Relaxed point defects in Ga2S3 (Cc)

Each is one defect in a periodic cell, named by the atoms that it adds and removes. Nearby atoms may have rearranged, and its site needn't be the most stable one. Unless it was free, the lattice is the bulk crystal's, which may come from another functional.

One interstitial Na atom (Ga32NaS48), relaxed in r2SCAN with the lattice free:
81
Lattice="0.0033 -13.0376 -0.0036 -11.357 -6.516 -0.0401 7.3939 -13.0428 -12.1433" pbc="T T T"
Ga -3.931 -32.24 -12.124
S -3.948 -29.959 -11.579
S -4.004 -23.421 -11.568
S 1.694 -26.691 -11.541
S -0.266 -23.411 -11.494
S 1.687 -20.168 -11.539
S 5.406 -20.113 -11.454
S -0.236 -16.868 -11.457
S 3.479 -23.441 -11.366
S -2.13 -20.214 -11.37
S 5.402 -13.616 -11.442
S -2.184 -26.662 -11.333
S 3.508 -16.922 -11.35
Ga -3.992 -23.474 -9.249
Ga -0.139 -23.275 -9.174
Ga 1.711 -20.224 -9.219
Ga -3.987 -16.952 -9.23
Ga 1.71 -13.707 -9.218
Ga 5.543 -19.999 -9.133
Ga -0.116 -16.755 -9.138
Ga 5.533 -13.491 -9.124
S -5.858 -22.252 -8.525
S -2.137 -22.289 -8.493
S -0.159 -19.001 -8.5
S -2.118 -15.792 -8.454
S -5.847 -15.726 -8.525
S -0.17 -12.492 -8.525
S 1.64 -22.249 -8.35
S -4.031 -18.987 -8.371
S 3.551 -19.042 -8.427
S 3.55 -12.512 -8.437
S -4.049 -25.484 -8.339
S 1.644 -15.716 -8.305
Ga -2.051 -22.388 -6.191
Ga -5.85 -22.204 -6.212
Ga -0.131 -18.938 -6.187
Ga -5.82 -15.672 -6.208
Ga -0.153 -12.492 -6.213
Ga 3.7 -19.158 -6.111
Ga -1.993 -15.916 -6.141
Ga 3.702 -12.639 -6.125
S -7.704 -23.429 -5.49
S -2.016 -20.162 -5.48
S -7.677 -16.917 -5.484
S -2.03 -13.661 -5.479
S -0.197 -10.375 -5.499
S -3.98 -16.863 -5.421
S 1.718 -13.605 -5.392
S -3.994 -10.352 -5.425
S 1.703 -7.083 -5.384
S -5.893 -20.185 -5.319
S -0.223 -16.926 -5.287
S -5.897 -13.662 -5.3
Ga -7.572 -16.993 -3.18
Ga -2.039 -13.761 -3.165
Ga -7.683 -10.427 -3.166
Ga -2.057 -7.079 -3.169
Ga -9.432 -20.073 -3.124
Ga -3.844 -16.738 -3.101
Ga -3.953 -10.228 -3.116
Ga 1.871 -6.887 -3.081
Na -0.24 -10.23 -2.885
S -9.554 -9.251 -2.451
S -5.792 -15.755 -2.372
S -9.315 -15.622 -2.366
S -3.845 -12.463 -2.422
S -5.88 -9.22 -2.379
S -3.921 -5.918 -2.431
S -2.061 -15.762 -2.263
S -0.119 -12.764 -2.289
S -7.708 -12.434 -2.269
S -0.15 -6.022 -2.339
S -7.736 -18.978 -2.227
S -2.366 -9.021 -2.113
Ga -3.832 -12.422 -0.094
Ga -5.691 -9.372 -0.052
Ga -9.507 -9.191 -0.121
Ga -3.84 -5.896 -0.098
Ga -5.647 -15.889 -0.045
Ga -9.452 -15.649 -0.036
Ga 0.001 -6.111 -0.011
